Relaxed structures: Fm-3m KF(100) on F-43m ZnS(100)

2 cells of KF(100) on 2 of ZnS(100), with [010] along [001]; the film is strained by +1.8% and +1.8% in the plane and −0.4% along its normal. The learned potential PET-MAD placed the film on the substrate, for up to three pairs of terminations. DFT then relaxed up to 6 Å on each side of the interface, with the rest of the substrate held and the rest of the film rigid, and the same atoms of each slab alone.

The interface (14 F, 14 K, 14 S and 14 Zn atoms), relaxed in r2SCAN+rVV10:
56
Lattice="3.7975 3.7975 0 -3.7975 3.7975 0 0 0 50.4" pbc="T T F"
Zn 1.893 1.901 7.663
S -0.215 1.901 7.863
S 0.205 5.699 7.859
Zn -0.002 0.001 9.25
Zn -0.002 3.801 9.249
S -1.901 3.815 10.602
S 1.896 3.783 10.6
Zn -1.898 1.899 11.94
Zn 1.899 1.901 11.961
S 0 1.899 13.283
S 0 5.696 13.283
Zn 0 0 14.626
Zn 0 3.797 14.626
S -1.899 3.798 15.969
S 1.899 3.797 15.969
Zn -1.899 1.899 17.311
Zn 1.899 1.899 17.311
S 0 1.899 18.654
S 0 5.696 18.654
Zn -3.795 3.798 20.002
Zn 0.003 3.798 19.991
S -1.887 3.799 21.334
S 1.893 3.799 21.335
Zn -1.893 1.9 22.682
Zn -1.894 5.697 22.682
S 0.005 1.715 24.065
S 0.005 5.883 24.064
Zn 0.01 3.799 24.662
F 0.019 3.801 26.707
K -1.88 1.903 26.901
K -1.877 5.703 26.901
F -3.775 3.803 27.193
F -1.876 1.904 29.567
K 0.023 3.802 29.565
F -1.875 5.702 29.567
K -3.774 3.804 29.653
K -1.872 1.899 32.222
F -3.771 3.798 32.222
F 0.027 3.798 32.222
K -1.872 5.697 32.222
F -1.872 1.899 34.85
K -3.771 3.798 34.85
K 0.027 3.798 34.85
F -1.872 5.697 34.85
K -1.872 1.899 37.477
F -3.771 3.798 37.477
F 0.027 3.798 37.477
K -1.872 5.697 37.477
F -1.872 1.902 40.12
K -3.761 3.806 40.108
K 0.036 3.806 40.108
F -1.872 5.7 40.12
K -1.872 1.899 42.738
F -3.771 3.796 42.717
F 0.026 3.796 42.717
K -1.872 5.696 42.738

The strained slab of Fm-3m KF(100) alone (14 F and 14 K atoms), relaxed in r2SCAN+rVV10:
28
Lattice="3.7975 3.7975 0 -3.7975 3.7975 0 0 0 28.8" pbc="T T F"
K -1.865 1.893 6.512
F -3.764 3.792 6.53
F 0.034 3.792 6.53
K -1.865 5.691 6.512
F -1.865 1.894 9.136
K -3.764 3.792 9.145
K 0.034 3.792 9.145
F -1.865 5.691 9.136
K -1.865 1.893 11.772
F -3.764 3.792 11.772
F 0.034 3.792 11.772
K -1.865 5.691 11.772
F -1.865 1.893 14.4
K -3.764 3.792 14.4
K 0.034 3.792 14.4
F -1.865 5.691 14.4
K -1.865 1.893 17.028
F -3.764 3.792 17.028
F 0.034 3.792 17.028
K -1.865 5.691 17.028
F -1.865 1.896 19.67
K -3.754 3.8 19.658
K 0.044 3.8 19.658
F -1.865 5.694 19.67
K -1.865 1.893 22.288
F -3.764 3.79 22.267
F 0.034 3.79 22.267
K -1.865 5.69 22.288

The interface (14 F, 14 K, 14 S and 14 Zn atoms), relaxed in r2SCAN+rVV10:
56
Lattice="3.7975 3.7975 0 -3.7975 3.7975 0 0 0 51.2" pbc="T T F"
S -0.004 1.899 6.724
Zn -0.004 0.452 8.334
Zn -0.002 3.349 8.332
S -1.901 3.801 9.595
S 1.893 3.801 9.597
Zn -1.876 5.699 10.95
Zn 1.87 5.699 10.951
S -0.003 1.899 12.277
S -0.003 5.697 12.306
Zn 0 0 13.632
Zn 0 3.797 13.632
S -1.899 3.798 14.975
S 1.899 3.797 14.975
Zn -1.899 1.899 16.318
Zn 1.899 1.899 16.318
S 0 1.899 17.66
S 0 5.696 17.66
Zn 0 0 19.003
Zn 0 3.797 19.003
S 1.899 3.796 20.335
S -1.899 3.796 20.356
Zn 1.9 1.922 21.686
Zn 1.9 5.67 21.686
S 0.001 1.896 23.043
S 0.001 5.694 23.043
Zn -3.343 3.795 24.312
Zn -0.451 3.794 24.311
S -1.897 3.797 25.928
K 1.881 1.894 28.694
F 0.006 3.796 28.705
F 3.756 3.796 28.702
K 1.88 5.699 28.695
F 1.886 1.889 31.305
K -0.009 3.792 31.311
K 3.783 3.792 31.309
F 1.886 5.696 31.306
K 1.881 1.891 33.936
F -0.017 3.79 33.936
F 3.78 3.79 33.936
K 1.881 5.689 33.936
F 1.881 1.891 36.564
K -0.017 3.79 36.564
K 3.78 3.79 36.564
F 1.881 5.689 36.564
K 1.881 1.891 39.192
F -0.017 3.79 39.192
F 3.78 3.79 39.192
K 1.881 5.689 39.192
F 1.882 1.895 41.834
K -0.008 3.798 41.822
K 3.79 3.798 41.822
F 1.882 5.692 41.834
F -0.018 3.788 44.431
F 3.78 3.788 44.431
K 1.882 1.891 44.452
K 1.882 5.689 44.452
